Relaxed structures: R-3c LaAlO3(01-12) on I-42m Cu2ZnGeSe4(001)

1 cell of LaAlO3(01-12) on 1 of Cu2ZnGeSe4(001), with [2-1-10] along [100]; the film is strained by +4.2% and +4.0% in the plane and −2.5% along its normal. The learned potential PET-MAD placed the film on the substrate, for up to three pairs of terminations. DFT then relaxed up to 6 Å on each side of the interface, with the rest of the substrate held and the rest of the film rigid, and the same atoms of each slab alone.

The interface (10 Al, 8 Cu, 4 Ge, 10 La, 30 O, 16 Se and 4 Zn atoms), relaxed in r2SCAN+rVV10:
82
Lattice="5.5615 0 0 0 5.5615 0 0 0 53.76" pbc="T T F"
Cu 2.776 0.016 6.656
Se 4.402 1.509 6.845
Se 1.171 4.062 6.845
Zn 2.779 2.779 8.257
Ge 5.56 5.56 8.317
Se 1.375 1.36 9.754
Se 4.185 4.201 9.754
Cu 2.781 0 11.096
Cu 0 2.781 11.096
Se 4.144 1.417 12.441
Se 1.417 4.144 12.441
Zn 0 0 13.88
Ge 2.781 2.781 13.88
Se 1.417 1.417 15.319
Se 4.144 4.144 15.319
Cu 2.781 0 16.664
Cu 0 2.781 16.664
Se 4.198 1.363 18.009
Se 1.363 4.198 18.009
Ge 0 0 19.448
Zn 2.781 2.781 19.448
Se 1.363 1.363 20.888
Se 4.198 4.198 20.888
Cu 2.775 0.003 22.226
Cu 5.559 2.771 22.234
Se 4.148 1.4 23.577
Se 1.399 4.161 23.569
Ge 2.781 2.799 24.982
Zn 5.496 5.484 25.066
Se 1.336 1.505 26.321
Se 4.013 4.134 26.574
Cu 4.993 2.337 27.637
O 4.939 0.784 28.697
La 2.648 0.616 28.933
O 1.195 4.849 30.348
O 1.183 2.042 30.416
Al 5.352 0.677 30.46
O 3.78 4.791 30.643
O 3.743 2.062 30.735
Al 2.417 3.438 30.722
O 5.451 0.604 32.322
La 5.206 3.466 32.264
La 2.445 0.671 32.435
O 2.173 3.506 32.461
O 3.898 2.11 34.027
O 3.78 4.894 34.105
Al 5.227 0.662 34.214
O 1.109 1.99 34.346
Al 2.424 3.448 34.252
O 0.978 4.776 34.404
La 2.451 0.671 36.066
O 4.99 0.715 36.069
O 2.657 3.392 36.067
La 5.199 3.434 36.067
O 1.113 4.896 37.733
O 0.978 2.114 37.791
Al 5.216 0.657 37.91
Al 2.434 3.438 37.91
O 3.89 4.76 38.029
O 3.759 1.984 38.088
La 5.232 3.441 39.749
La 2.419 0.642 39.75
O 5.438 0.6 39.751
O 2.209 3.485 39.752
O 3.894 2.105 41.416
O 3.758 4.885 41.474
Al 5.215 0.647 41.593
Al 2.435 3.428 41.593
O 1.109 1.968 41.712
O 0.978 4.755 41.771
La 2.43 0.629 43.373
O 2.714 3.384 43.354
O 4.987 0.693 43.514
La 5.237 3.403 43.565
Al 2.479 3.414 45.088
O 1.158 4.775 45.123
O 1.132 2.081 45.159
Al 4.948 0.647 45.402
O 3.685 4.817 45.413
O 3.655 2.008 45.461
La 2.022 0.632 46.846
O 5.495 0.619 47.111

The strained slab of R-3c LaAlO3(01-12) alone (10 Al, 10 La and 30 O atoms), relaxed in r2SCAN+rVV10:
50
Lattice="5.5615 0 0 0 5.5615 0 0 0 32" pbc="T T F"
O 4.883 0.695 6.788
La 2.771 0.687 7.061
O 1.206 4.866 8.423
Al 5.431 0.662 8.496
O 1.181 2.056 8.479
O 3.712 2.108 8.798
Al 2.384 3.465 8.823
O 3.738 4.803 8.764
La 5.178 3.466 10.346
O 5.447 0.625 10.387
La 2.437 0.685 10.526
O 2.134 3.501 10.557
O 3.88 2.116 12.109
O 3.764 4.9 12.182
Al 5.216 0.669 12.294
Al 2.399 3.456 12.341
O 1.09 1.997 12.434
O 0.959 4.783 12.492
La 2.432 0.679 14.154
O 4.971 0.722 14.157
O 2.638 3.399 14.155
La 5.18 3.441 14.155
O 1.094 4.904 15.821
O 0.958 2.122 15.879
Al 5.196 0.665 15.997
Al 2.415 3.446 15.997
O 3.871 4.767 16.117
O 3.74 1.992 16.175
La 2.399 0.65 17.838
O 5.419 0.608 17.838
La 5.213 3.449 17.837
O 2.19 3.492 17.84
O 3.874 2.112 19.504
O 3.739 4.892 19.562
Al 5.196 0.654 19.68
Al 2.416 3.435 19.68
O 1.09 1.976 19.8
O 0.959 4.762 19.858
O 2.694 3.392 21.442
La 2.41 0.636 21.46
O 4.967 0.701 21.602
La 5.218 3.411 21.653
O 1.112 2.089 23.247
Al 2.459 3.422 23.175
O 1.138 4.783 23.211
Al 4.928 0.655 23.49
O 3.636 2.016 23.549
O 3.666 4.825 23.501
La 2.003 0.64 24.933
O 5.476 0.626 25.199
